Relaxed crystal structures

RbMnI3 (P63/mmc), relaxed in r2SCAN+U:
{"group": "P6_3/mmc", "cell": {"a": 8.188, "c": 6.963}, "sites": [["Rb", "2c", "1/3", "2/3", 0.25], ["Mn", "2a", 0, 0, 0], ["I", "6h", 0.8348, 0.6696, 0.25]]}

CsMnI3 (P63/mmc), relaxed in r2SCAN+U:
{"group": "P6_3/mmc", "cell": {"a": 8.295, "c": 6.998}, "sites": [["Cs", "2c", "1/3", "2/3", 0.25], ["Mn", "2a", 0, 0, 0], ["I", "6h", 0.8368, 0.6736, 0.25]]}

WI3 (P63/mcm), relaxed in r2SCAN+U:
{"group": "P6_3/mcm", "cell": {"a": 7.427, "c": 6.861}, "sites": [["W", "2b", 0, 0, 0], ["I", "6g", 0.3031, 0, 0.25]]}

MnWI5 (Cmme), relaxed in r2SCAN+U:
{"group": "Cmme", "cell": {"a": 24.456, "b": 6.856, "c": 7.406}, "sites": [["W", "4c", 0, 0, 0], ["Mn", "4b", 0.25, 0, 0.5], ["I", "4g", 0, 0.25, 0.3033], ["I", "8n", 0.0792, 0.25, 0.8449], ["I", "8n", 0.1887, 0.25, 0.2965]]}

Mn4SbI5 (P-1), relaxed in r2SCAN+U:
{"group": "P-1", "cell": {"a": 9.074, "b": 8.999, "c": 10.022, "alpha": 102.95, "beta": 103.1, "gamma": 90.04}, "sites": [["Sb", "2i", 0.0217, 0.7497, -0.0002], ["Mn", "2i", 0.0437, 0.0434, 0.1741], ["Mn", "2i", 0.0427, 0.544, 0.1749], ["Mn", "2i", 0.3194, 0.7924, 0.1699], ["Mn", "2i", 0.2345, 0.7081, 0.8298], ["I", "2i", 0.3334, 0.0821, 0.3341], ["I", "2i", 0.333, 0.5845, 0.3338], ["I", "2i", 0.1656, 0.916, 0.6664], ["I", "2i", 0.1691, 0.4175, 0.668], ["I", "2i", 0.518, 0.7508, 0.0002]]}
